Relaxed crystal structures

In24HfAs7Se24 (P1), relaxed in r2SCAN+rVV10:
{"group": "P1", "cell": {"a": 13.817, "b": 11.097, "c": 10.931, "alpha": 98.14, "beta": 96.89, "gamma": 96.4}, "sites": [["In", "1a", 0.4965, 0.3728, 0.6228], ["In", "1a", 0.2484, 0.9784, 0.2233], ["In", "1a", 0.0247, 0.0836, 0.3642], ["In", "1a", 0.4996, 0.8725, 0.1278], ["In", "1a", 0.2696, 0.4987, 0.7305], ["In", "1a", 0.0132, 0.6224, 0.8717], ["In", "1a", 0.9956, 0.5172, 0.4977], ["In", "1a", 0.7787, 0.1081, 0.1239], ["In", "1a", 0.5249, 0.2514, 0.2525], ["In", "1a", 1.0102, 0.9581, 1.0608], ["In", "1a", 0.7677, 0.6123, 0.6206], ["In", "1a", 0.5099, 0.7513, 0.7527], ["In", "1a", 0.4963, 0.6247, 0.3745], ["In", "1a", 0.2734, 0.2616, 0.9697], ["In", "1a", 0.0059, 0.3874, 0.1141], ["In", "1a", 0.5013, 0.1239, 0.8767], ["In", "1a", 0.2664, 0.7486, 0.4885], ["In", "1a", 0.01, 0.8719, 0.6372], ["In", "1a", 0.9921, 0.7716, 0.2252], ["In", "1a", 0.7684, 0.3662, 0.8704], ["In", "1a", 0.5142, 0.5061, 1.0013], ["In", "1a", 0.995, 0.2432, 0.7395], ["In", "1a", 0.7706, 0.8582, 0.3712], ["In", "1a", 0.5073, 0.9977, 0.5013], ["Hf", "1a", 0.1484, 1.1907, 0.2012], ["As", "1a", 0.0759, 0.4631, 0.7117], ["As", "1a", 0.5833, 0.0882, 0.0951], ["As", "1a", 0.5746, 0.5912, 0.5952], ["As", "1a", 0.0778, 0.2094, 0.9736], ["As", "1a", 0.072, 0.7319, 0.4554], ["As", "1a", 0.5753, 0.3428, 0.8447], ["As", "1a", 0.578, 0.8417, 0.3479], ["Se", "1a", 0.3113, 0.3229, 0.5808], ["Se", "1a", 0.332, 0.2672, 0.2176], ["Se", "1a", 0.0869, 0.3637, 0.341], ["Se", "1a", 0.3162, 0.8165, 0.0802], ["Se", "1a", 0.3179, 0.7359, 0.7296], ["Se", "1a", 0.0884, 0.8444, 0.8591], ["Se", "1a", 0.8137, 0.4437, 0.4646], ["Se", "1a", 0.8177, 0.3511, 0.1111], ["Se", "1a", 0.5886, 0.4773, 0.2269], ["Se", "1a", 0.8329, 0.9628, 0.9561], ["Se", "1a", 0.8177, 0.8493, 0.6143], ["Se", "1a", 0.5868, 0.9728, 0.7266], ["Se", "1a", 0.3117, 0.5788, 0.3348], ["Se", "1a", 0.3218, 0.4958, 0.9735], ["Se", "1a", 0.0878, 0.6025, 0.098], ["Se", "1a", 0.3157, 0.0765, 0.8361], ["Se", "1a", 0.3176, 0.9818, 0.474], ["Se", "1a", 0.0876, 0.0905, 0.6096], ["Se", "1a", 0.8115, 0.6841, 0.2199], ["Se", "1a", 0.8212, 0.6023, 0.8617], ["Se", "1a", 0.5911, 0.7272, 0.9764], ["Se", "1a", 0.8113, 0.1968, 0.7139], ["Se", "1a", 0.831, 0.0922, 0.3628], ["Se", "1a", 0.5872, 0.2211, 0.4796]]}

In24ReAs7Se24 (P1), relaxed in r2SCAN+rVV10:
{"group": "P1", "cell": {"a": 13.855, "b": 10.744, "c": 10.977, "alpha": 97.69, "beta": 97.32, "gamma": 97.02}, "sites": [["In", "1a", 0.4965, 0.3728, 0.6228], ["In", "1a", 0.2226, 0.946, 0.2336], ["In", "1a", 0.0091, 0.0759, 0.3452], ["In", "1a", 0.4881, 0.8768, 0.1234], ["In", "1a", 0.2666, 0.4847, 0.7363], ["In", "1a", 0.0319, 0.6338, 0.8701], ["In", "1a", 0.9961, 0.5103, 0.4731], ["In", "1a", 0.7591, 0.136, 0.1324], ["In", "1a", 0.4868, 0.2436, 0.2517], ["In", "1a", 1.0218, 0.9906, 1.0349], ["In", "1a", 0.7645, 0.6334, 0.6095], ["In", "1a", 0.505, 0.7549, 0.7515], ["In", "1a", 0.4884, 0.6202, 0.3746], ["In", "1a", 0.2616, 0.2355, 0.9915], ["In", "1a", 0.0132, 0.3882, 0.1275], ["In", "1a", 0.4909, 0.1252, 0.8719], ["In", "1a", 0.2611, 0.7407, 0.4903], ["In", "1a", 0.0149, 0.8776, 0.6108], ["In", "1a", 0.8484, 0.7962, 0.0458], ["In", "1a", 0.7636, 0.3674, 0.8772], ["In", "1a", 0.5018, 0.5026, 1.0038], ["In", "1a", 0.9922, 0.2465, 0.7405], ["In", "1a", 0.758, 0.8932, 0.3834], ["In", "1a", 0.4989, 1.0018, 0.4982], ["Re", "1a", 0.0248, 0.8339, 0.2195], ["As", "1a", 0.0737, 0.4697, 0.6996], ["As", "1a", 0.5672, 0.1005, 0.0951], ["As", "1a", 0.5736, 0.5989, 0.5957], ["As", "1a", 0.0685, 0.2175, 0.9677], ["As", "1a", 0.0702, 0.7373, 0.425], ["As", "1a", 0.5725, 0.3501, 0.8464], ["As", "1a", 0.5677, 0.8438, 0.3429], ["Se", "1a", 0.3126, 0.3278, 0.5695], ["Se", "1a", 0.297, 0.2066, 0.2267], ["Se", "1a", 0.0762, 0.3322, 0.3427], ["Se", "1a", 0.3063, 0.8242, 0.0667], ["Se", "1a", 0.3144, 0.732, 0.7308], ["Se", "1a", 0.0905, 0.8627, 0.8379], ["Se", "1a", 0.8096, 0.4587, 0.4615], ["Se", "1a", 0.8197, 0.377, 0.1153], ["Se", "1a", 0.575, 0.4698, 0.2267], ["Se", "1a", 0.8111, 0.9932, 0.949], ["Se", "1a", 0.8236, 0.875, 0.6173], ["Se", "1a", 0.582, 0.9808, 0.7228], ["Se", "1a", 0.3046, 0.5746, 0.327], ["Se", "1a", 0.3114, 0.4817, 0.9794], ["Se", "1a", 0.0776, 0.6322, 0.1085], ["Se", "1a", 0.3071, 0.0845, 0.8177], ["Se", "1a", 0.3108, 0.9827, 0.476], ["Se", "1a", 0.0827, 0.1082, 0.5891], ["Se", "1a", 0.8457, 0.7275, 0.2587], ["Se", "1a", 0.8327, 0.6103, 0.852], ["Se", "1a", 0.5835, 0.7296, 0.9779], ["Se", "1a", 0.8053, 0.2111, 0.707], ["Se", "1a", 0.8226, 0.1255, 0.3643], ["Se", "1a", 0.5821, 0.2263, 0.4702]]}

In24RuAs7Se24 (P1), relaxed in r2SCAN+rVV10:
{"group": "P1", "cell": {"a": 13.82, "b": 10.987, "c": 10.728, "alpha": 97.68, "beta": 97.06, "gamma": 97.35}, "sites": [["In", "1a", 0.4965, 0.3728, 0.6228], ["In", "1a", 0.2214, 0.9909, 0.1992], ["In", "1a", 0.0103, 0.0974, 0.3176], ["In", "1a", 0.4834, 0.872, 0.1272], ["In", "1a", 0.2653, 0.4881, 0.7303], ["In", "1a", 0.0322, 0.6219, 0.8797], ["In", "1a", 0.9918, 0.4924, 0.4919], ["In", "1a", 0.7556, 0.134, 0.14], ["In", "1a", 0.4971, 0.2491, 0.2502], ["In", "1a", 0.845, 0.8007, 1.0441], ["In", "1a", 0.765, 0.6304, 0.6174], ["In", "1a", 0.5012, 0.7553, 0.7507], ["In", "1a", 0.4918, 0.6215, 0.3765], ["In", "1a", 0.2577, 0.2425, 0.9847], ["In", "1a", 0.0135, 0.362, 0.1214], ["In", "1a", 0.4867, 0.124, 0.8697], ["In", "1a", 0.2607, 0.7435, 0.4812], ["In", "1a", 0.0168, 0.8815, 0.6359], ["In", "1a", 1.0224, 0.7882, 0.2339], ["In", "1a", 0.7641, 0.3613, 0.8813], ["In", "1a", 0.5039, 0.5022, 1.0031], ["In", "1a", 0.9967, 0.2231, 0.7575], ["In", "1a", 0.76, 0.8837, 0.3834], ["In", "1a", 0.4881, 1.0032, 0.4926], ["Ru", "1a", 0.0262, 0.9711, 0.0847], ["As", "1a", 0.0724, 0.4503, 0.7155], ["As", "1a", 0.5646, 0.0913, 0.0937], ["As", "1a", 0.5734, 0.5969, 0.6013], ["As", "1a", 0.0682, 0.1744, 0.9852], ["As", "1a", 0.0677, 0.7202, 0.4624], ["As", "1a", 0.5726, 0.3451, 0.8487], ["As", "1a", 0.5671, 0.8449, 0.3495], ["Se", "1a", 0.3123, 0.3269, 0.5683], ["Se", "1a", 0.3082, 0.2313, 0.2288], ["Se", "1a", 0.0823, 0.3416, 0.3529], ["Se", "1a", 0.3003, 0.8279, 0.0648], ["Se", "1a", 0.3104, 0.7314, 0.7275], ["Se", "1a", 0.0685, 0.8602, 0.8818], ["Se", "1a", 0.8044, 0.461, 0.458], ["Se", "1a", 0.8215, 0.3678, 0.1231], ["Se", "1a", 0.5813, 0.4729, 0.2292], ["Se", "1a", 0.847, 1.0116, 0.9774], ["Se", "1a", 0.8215, 0.8676, 0.6243], ["Se", "1a", 0.5755, 0.9782, 0.7194], ["Se", "1a", 0.3077, 0.5762, 0.3242], ["Se", "1a", 0.3131, 0.4833, 0.9778], ["Se", "1a", 0.0894, 0.5894, 0.1091], ["Se", "1a", 0.3028, 0.0833, 0.8156], ["Se", "1a", 0.2975, 0.9802, 0.4553], ["Se", "1a", 0.0764, 0.0958, 0.5766], ["Se", "1a", 0.8123, 0.7003, 0.2396], ["Se", "1a", 0.8321, 0.6041, 0.8602], ["Se", "1a", 0.5808, 0.7297, 0.9794], ["Se", "1a", 0.8094, 0.2136, 0.7064], ["Se", "1a", 0.8243, 0.1146, 0.3714], ["Se", "1a", 0.5824, 0.2218, 0.4744]]}

PdIn24As7Se24 (P1), relaxed in r2SCAN+rVV10:
{"group": "P1", "cell": {"a": 13.707, "b": 11.009, "c": 10.939, "alpha": 97.7, "beta": 96.77, "gamma": 97.45}, "sites": [["In", "1a", 0.4965, 0.3728, 0.6228], ["In", "1a", 0.2595, 0.9702, 0.0481], ["In", "1a", 0.0316, 0.1121, 0.374], ["In", "1a", 0.5143, 0.869, 0.1287], ["In", "1a", 0.2654, 0.4907, 0.7386], ["In", "1a", 0.0154, 0.622, 0.8891], ["In", "1a", 0.9915, 0.4954, 0.4995], ["In", "1a", 0.7778, 0.1243, 0.136], ["In", "1a", 0.4982, 0.244, 0.2519], ["In", "1a", 1.0204, 1.0038, 1.058], ["In", "1a", 0.7713, 0.6171, 0.6286], ["In", "1a", 0.5097, 0.7487, 0.755], ["In", "1a", 0.4998, 0.6253, 0.3756], ["In", "1a", 0.2603, 0.2703, 1.0028], ["In", "1a", 0.0126, 0.3871, 0.1407], ["In", "1a", 0.502, 0.1227, 0.8809], ["In", "1a", 0.2678, 0.7411, 0.4899], ["In", "1a", 0.0167, 0.8764, 0.6362], ["In", "1a", 1.0223, 0.7922, 0.258], ["In", "1a", 0.7698, 0.3657, 0.8784], ["In", "1a", 0.5151, 0.5039, 1.003], ["In", "1a", 0.9905, 0.2416, 0.7538], ["In", "1a", 0.7787, 0.8747, 0.3844], ["In", "1a", 0.4865, 0.9967, 0.4874], ["Pd", "1a", 0.1553, 0.9917, 0.2491], ["As", "1a", 0.0711, 0.4648, 0.7228], ["As", "1a", 0.5802, 0.0945, 0.1015], ["As", "1a", 0.5766, 0.5936, 0.5978], ["As", "1a", 0.0686, 0.2217, 0.9805], ["As", "1a", 0.0745, 0.7178, 0.4734], ["As", "1a", 0.5747, 0.3428, 0.8453], ["As", "1a", 0.5827, 0.8469, 0.355], ["Se", "1a", 0.3109, 0.3073, 0.6035], ["Se", "1a", 0.3035, 0.2006, 0.2231], ["Se", "1a", 0.0897, 0.3525, 0.361], ["Se", "1a", 0.3307, 0.785, 0.1067], ["Se", "1a", 0.3171, 0.7298, 0.7337], ["Se", "1a", 0.0822, 0.852, 0.8677], ["Se", "1a", 0.8047, 0.4531, 0.4607], ["Se", "1a", 0.8189, 0.3651, 0.1209], ["Se", "1a", 0.5819, 0.4683, 0.2276], ["Se", "1a", 0.8344, 0.9671, 0.9807], ["Se", "1a", 0.8236, 0.8579, 0.6252], ["Se", "1a", 0.5717, 0.974, 0.7154], ["Se", "1a", 0.3144, 0.5599, 0.3503], ["Se", "1a", 0.3224, 0.4962, 0.9839], ["Se", "1a", 0.0933, 0.6102, 0.1148], ["Se", "1a", 0.3073, 0.0812, 0.8569], ["Se", "1a", 0.2951, 0.9717, 0.4553], ["Se", "1a", 0.0897, 0.1017, 0.6151], ["Se", "1a", 0.834, 0.7248, 0.2197], ["Se", "1a", 0.8222, 0.6055, 0.8689], ["Se", "1a", 0.6006, 0.7247, 0.9746], ["Se", "1a", 0.8038, 0.2005, 0.7123], ["Se", "1a", 0.8365, 0.1128, 0.3738], ["Se", "1a", 0.5794, 0.2188, 0.4737]]}

AgIn24As7Se24 (P1), relaxed in r2SCAN+rVV10:
{"group": "P1", "cell": {"a": 13.815, "b": 10.921, "c": 11.044, "alpha": 98.26, "beta": 97.52, "gamma": 96.22}, "sites": [["In", "1a", 0.4965, 0.3728, 0.6228], ["In", "1a", 0.2735, 1.0032, 0.0891], ["In", "1a", 0.0119, 0.087, 0.3819], ["In", "1a", 0.5183, 0.8725, 0.1272], ["In", "1a", 0.2676, 0.4926, 0.7406], ["In", "1a", 0.0131, 0.6228, 0.8907], ["In", "1a", 0.9939, 0.4845, 0.5037], ["In", "1a", 0.7893, 0.1131, 0.1349], ["In", "1a", 0.5237, 0.2538, 0.2509], ["In", "1a", 1.0522, 1.011, 1.0433], ["In", "1a", 0.7689, 0.6096, 0.6295], ["In", "1a", 0.5081, 0.7489, 0.7511], ["In", "1a", 0.4942, 0.6217, 0.3727], ["In", "1a", 0.2728, 0.2868, 1.0108], ["In", "1a", 0.0145, 0.389, 0.1482], ["In", "1a", 0.5009, 0.1242, 0.8831], ["In", "1a", 0.2627, 0.7383, 0.489], ["In", "1a", 0.0115, 0.8656, 0.6391], ["In", "1a", 0.9928, 0.783, 0.2688], ["In", "1a", 0.7713, 0.3593, 0.8808], ["In", "1a", 0.5229, 0.5082, 1.0026], ["In", "1a", 0.9966, 0.2423, 0.7589], ["In", "1a", 0.7651, 0.8712, 0.3972], ["In", "1a", 0.4814, 0.9998, 0.4859], ["Ag", "1a", 0.1514, 0.9708, 0.2677], ["As", "1a", 0.0746, 0.4637, 0.7279], ["As", "1a", 0.5932, 0.0929, 0.0966], ["As", "1a", 0.5751, 0.5917, 0.594], ["As", "1a", 0.082, 0.238, 0.985], ["As", "1a", 0.0696, 0.7076, 0.4727], ["As", "1a", 0.5773, 0.3412, 0.8445], ["As", "1a", 0.573, 0.8448, 0.3551], ["Se", "1a", 0.3134, 0.3057, 0.6074], ["Se", "1a", 0.333, 0.2315, 0.2319], ["Se", "1a", 0.0828, 0.327, 0.3618], ["Se", "1a", 0.3362, 0.7989, 0.1053], ["Se", "1a", 0.3171, 0.731, 0.7306], ["Se", "1a", 0.0932, 0.8401, 0.8576], ["Se", "1a", 0.8081, 0.4404, 0.4692], ["Se", "1a", 0.8221, 0.3565, 0.1221], ["Se", "1a", 0.5937, 0.4821, 0.2288], ["Se", "1a", 0.8645, 0.9509, 1.003], ["Se", "1a", 0.8204, 0.8522, 0.6325], ["Se", "1a", 0.5666, 0.975, 0.7128], ["Se", "1a", 0.3106, 0.5568, 0.3477], ["Se", "1a", 0.332, 0.5099, 0.9837], ["Se", "1a", 0.0824, 0.6205, 0.1233], ["Se", "1a", 0.3097, 0.0839, 0.8745], ["Se", "1a", 0.2918, 0.9739, 0.4669], ["Se", "1a", 0.0867, 0.0907, 0.6183], ["Se", "1a", 0.8105, 0.71, 0.2321], ["Se", "1a", 0.821, 0.5992, 0.8689], ["Se", "1a", 0.6029, 0.7286, 0.9696], ["Se", "1a", 0.8121, 0.1865, 0.7264], ["Se", "1a", 0.8235, 0.1071, 0.3784], ["Se", "1a", 0.5823, 0.2167, 0.4776]]}

AuIn24As7Se24 (P1), relaxed in r2SCAN+rVV10:
{"group": "P1", "cell": {"a": 13.97, "b": 11.084, "c": 10.86, "alpha": 97.98, "beta": 95.92, "gamma": 98.44}, "sites": [["In", "1a", 0.4965, 0.3728, 0.6228], ["In", "1a", 0.2704, 0.947, 0.2281], ["In", "1a", -0.0098, 0.1423, 0.347], ["In", "1a", 0.5122, 0.8707, 0.1212], ["In", "1a", 0.2705, 0.4908, 0.7402], ["In", "1a", 0.0132, 0.6394, 0.8749], ["In", "1a", 0.9994, 0.511, 0.4985], ["In", "1a", 0.7586, 0.1379, 0.1174], ["In", "1a", 0.4968, 0.2463, 0.2483], ["In", "1a", 0.9794, 1.018, 1.0156], ["In", "1a", 0.7716, 0.6256, 0.6114], ["In", "1a", 0.5185, 0.7507, 0.7507], ["In", "1a", 0.4992, 0.6234, 0.3718], ["In", "1a", 0.2661, 0.2311, 0.986], ["In", "1a", 0.0131, 0.3871, 0.1192], ["In", "1a", 0.4917, 0.1192, 0.8659], ["In", "1a", 0.2806, 0.7436, 0.5003], ["In", "1a", 0.0163, 0.8963, 0.633], ["In", "1a", 1.03, 0.7601, 0.2602], ["In", "1a", 0.7685, 0.374, 0.8608], ["In", "1a", 0.5095, 0.4987, 0.9966], ["In", "1a", 0.9961, 0.2552, 0.7405], ["In", "1a", 0.7814, 0.8801, 0.3623], ["In", "1a", 0.5223, 1, 0.4955], ["Au", "1a", 0.0909, 0.9925, 0.2254], ["As", "1a", 0.0783, 0.4792, 0.7189], ["As", "1a", 0.5686, 0.0981, 0.0895], ["As", "1a", 0.5795, 0.593, 0.5908], ["As", "1a", 0.074, 0.2233, 0.963], ["As", "1a", 0.0896, 0.7343, 0.4872], ["As", "1a", 0.576, 0.3412, 0.8412], ["As", "1a", 0.5889, 0.8404, 0.3413], ["Se", "1a", 0.3128, 0.333, 0.5723], ["Se", "1a", 0.3075, 0.2033, 0.2233], ["Se", "1a", 0.0852, 0.3673, 0.3462], ["Se", "1a", 0.3311, 0.8093, 0.0606], ["Se", "1a", 0.3289, 0.731, 0.739], ["Se", "1a", 0.0772, 0.8729, 0.8674], ["Se", "1a", 0.8169, 0.4753, 0.4392], ["Se", "1a", 0.8229, 0.3736, 0.1032], ["Se", "1a", 0.5802, 0.4698, 0.2219], ["Se", "1a", 0.7994, 0.9768, 0.9498], ["Se", "1a", 0.8252, 0.8658, 0.6041], ["Se", "1a", 0.5896, 0.978, 0.7252], ["Se", "1a", 0.315, 0.5835, 0.3283], ["Se", "1a", 0.3196, 0.472, 0.9805], ["Se", "1a", 0.0968, 0.6079, 0.0937], ["Se", "1a", 0.3082, 0.0764, 0.814], ["Se", "1a", 0.3332, 0.977, 0.4749], ["Se", "1a", 0.0778, 0.1143, 0.5767], ["Se", "1a", 0.8492, 0.7495, 0.1913], ["Se", "1a", 0.8225, 0.6136, 0.8522], ["Se", "1a", 0.5973, 0.7199, 0.9723], ["Se", "1a", 0.8121, 0.2163, 0.6942], ["Se", "1a", 0.804, 0.1244, 0.3588], ["Se", "1a", 0.5846, 0.2299, 0.4694]]}

In24RhAs7Se24 (Cm), relaxed in r2SCAN+rVV10:
{"group": "Cm", "cell": {"a": 14.339, "b": 16.527, "c": 13.751, "beta": 98.68}, "sites": [["In", "2a", 0, 0, 0], ["In", "2a", 0.0256, 0, 0.7523], ["In", "2a", 0.1847, 0, 0.5508], ["In", "2a", 0.4516, 0, 0.0241], ["In", "2a", 0.5783, 0, 0.7625], ["In", "2a", 0.6942, 0, 0.5294], ["In", "4b", 0.0735, 0.2464, 0.763], ["In", "4b", 0.0807, 0.1215, 0.261], ["In", "4b", 0.0827, 0.3741, 0.2584], ["In", "4b", 0.1914, 0.2506, 0.5297], ["In", "4b", 0.1927, 0.1179, 0.0312], ["In", "4b", 0.2128, 0.3767, 0.0284], ["In", "4b", 0.4363, 0.3725, 0.5129], ["In", "4b", 0.4409, 0.1254, 0.5228], ["In", "4b", 0.4512, 0.2484, 0.0231], ["Rh", "2a", 0.1506, 0, 0.9081], ["As", "2a", 0.6107, 0, 0.9551], ["As", "4b", 0.0993, 0.123, 0.4557], ["As", "4b", 0.0987, 0.3758, 0.4522], ["As", "4b", 0.1109, 0.2511, 0.9556], ["Se", "2a", 0.2085, 0, 0.7441], ["Se", "2a", 0.3365, 0, 0.4605], ["Se", "2a", 0.4672, 0, 0.2154], ["Se", "2a", 0.741, 0, 0.7137], ["Se", "2a", 0.843, 0, 0.4365], ["Se", "2a", 0.9721, 0, 0.1897], ["Se", "4b", 0.2355, 0.2387, 0.7135], ["Se", "4b", 0.2441, 0.1263, 0.2149], ["Se", "4b", 0.2472, 0.3752, 0.2147], ["Se", "4b", 0.3412, 0.2464, 0.4378], ["Se", "4b", 0.3517, 0.1231, 0.9472], ["Se", "4b", 0.3683, 0.379, 0.9459], ["Se", "4b", 0.4385, 0.3645, 0.7037], ["Se", "4b", 0.4625, 0.1248, 0.7144], ["Se", "4b", 0.4672, 0.2507, 0.215]]}

In24RhAs7Se24 (P1), no spin, relaxed in r2SCAN+rVV10:
{"group": "P1", "cell": {"a": 13.791, "b": 10.973, "c": 10.733, "alpha": 97.47, "beta": 96.66, "gamma": 96.67}, "sites": [["In", "1a", 0.4965, 0.3728, 0.6228], ["In", "1a", 0.2283, 0.9889, 0.2035], ["In", "1a", 0.0197, 0.1007, 0.3366], ["In", "1a", 0.4904, 0.8873, 0.1375], ["In", "1a", 0.2654, 0.4881, 0.7414], ["In", "1a", 0.034, 0.6315, 0.8939], ["In", "1a", 0.9982, 0.4966, 0.505], ["In", "1a", 0.7709, 0.1208, 0.1406], ["In", "1a", 0.5087, 0.2482, 0.2552], ["In", "1a", 0.7715, 0.7674, 1.0279], ["In", "1a", 0.7676, 0.6229, 0.6203], ["In", "1a", 0.5003, 0.7533, 0.742], ["In", "1a", 0.4926, 0.6236, 0.3745], ["In", "1a", 0.262, 0.2422, 0.9985], ["In", "1a", 0.0201, 0.3686, 0.1354], ["In", "1a", 0.4913, 0.1243, 0.8724], ["In", "1a", 0.2589, 0.7431, 0.4879], ["In", "1a", 0.021, 0.8793, 0.6562], ["In", "1a", 1.0145, 0.7962, 0.2401], ["In", "1a", 0.7688, 0.3526, 0.8859], ["In", "1a", 0.5049, 0.4882, 1.0082], ["In", "1a", 1.0032, 0.2243, 0.7719], ["In", "1a", 0.7669, 0.882, 0.3948], ["In", "1a", 0.4919, 1.0015, 0.4971], ["Rh", "1a", 0.0407, 0.9846, 0.1128], ["As", "1a", 0.0727, 0.4545, 0.7315], ["As", "1a", 0.5787, 0.0953, 0.0939], ["As", "1a", 0.5753, 0.5938, 0.5983], ["As", "1a", 0.073, 0.1789, 1.0013], ["As", "1a", 0.0661, 0.7242, 0.4709], ["As", "1a", 0.5771, 0.3428, 0.847], ["As", "1a", 0.5742, 0.8449, 0.3533], ["Se", "1a", 0.313, 0.3171, 0.5892], ["Se", "1a", 0.3202, 0.2287, 0.2394], ["Se", "1a", 0.0887, 0.3441, 0.3658], ["Se", "1a", 0.3113, 0.815, 0.0879], ["Se", "1a", 0.3117, 0.7305, 0.7361], ["Se", "1a", 0.0836, 0.864, 0.8955], ["Se", "1a", 0.8108, 0.4516, 0.4671], ["Se", "1a", 0.8249, 0.3577, 0.1275], ["Se", "1a", 0.5886, 0.4743, 0.2338], ["Se", "1a", 0.8639, 0.9764, 0.9985], ["Se", "1a", 0.8229, 0.8604, 0.6331], ["Se", "1a", 0.5802, 0.9751, 0.723], ["Se", "1a", 0.3095, 0.5661, 0.3438], ["Se", "1a", 0.3163, 0.4826, 0.989], ["Se", "1a", 0.0888, 0.5979, 0.1233], ["Se", "1a", 0.3081, 0.0736, 0.8386], ["Se", "1a", 0.3023, 0.9784, 0.4644], ["Se", "1a", 0.082, 0.0931, 0.5925], ["Se", "1a", 0.8204, 0.6993, 0.2451], ["Se", "1a", 0.8302, 0.5948, 0.8637], ["Se", "1a", 0.5737, 0.7236, 0.9786], ["Se", "1a", 0.8155, 0.1994, 0.7175], ["Se", "1a", 0.8287, 0.1117, 0.3787], ["Se", "1a", 0.5875, 0.2195, 0.4813]]}

In24IrAs7Se24 (Cm), relaxed in r2SCAN+rVV10:
{"group": "Cm", "cell": {"a": 14.438, "b": 16.572, "c": 13.83, "beta": 100.03}, "sites": [["In", "2a", 0, 0, 0], ["In", "2a", 0.1173, 0, 0.7712], ["In", "2a", 0.2519, 0, 0.512], ["In", "2a", 0.5006, 0, 0.9979], ["In", "2a", 0.6183, 0, 0.7687], ["In", "2a", 0.7449, 0, 0.5147], ["In", "4b", 0.0001, 0.25, 0.9999], ["In", "4b", 0.118, 0.1252, 0.2716], ["In", "4b", 0.1177, 0.2504, 0.7717], ["In", "4b", 0.1194, 0.3758, 0.271], ["In", "4b", 0.252, 0.125, 0.0115], ["In", "4b", 0.2521, 0.2502, 0.5123], ["In", "4b", 0.2521, 0.3751, 0.0108], ["In", "4b", 0.4978, 0.3754, 0.4996], ["In", "4b", 0.4992, 0.1264, 0.4982], ["Ir", "2a", 0.5873, 0, 0.5767], ["As", "2a", 0.0941, 0, 0.5781], ["As", "4b", 0.095, 0.125, 0.0785], ["As", "4b", 0.0946, 0.2496, 0.5787], ["As", "4b", 0.095, 0.3752, 0.0777], ["Se", "2a", 0.2331, 0, 0.3208], ["Se", "2a", 0.3513, 0, 0.0866], ["Se", "2a", 0.4551, 0, 0.813], ["Se", "2a", 0.7343, 0, 0.3227], ["Se", "2a", 0.8505, 0, 0.0879], ["Se", "2a", 0.9549, 0, 0.8152], ["Se", "4b", 0.2327, 0.125, 0.8203], ["Se", "4b", 0.2334, 0.25, 0.321], ["Se", "4b", 0.234, 0.3747, 0.8195], ["Se", "4b", 0.3494, 0.3754, 0.5885], ["Se", "4b", 0.3503, 0.1248, 0.5885], ["Se", "4b", 0.3506, 0.2501, 0.0877], ["Se", "4b", 0.4552, 0.2497, 0.8152], ["Se", "4b", 0.4551, 0.3744, 0.3146], ["Se", "4b", 0.4561, 0.1244, 0.3135]]}
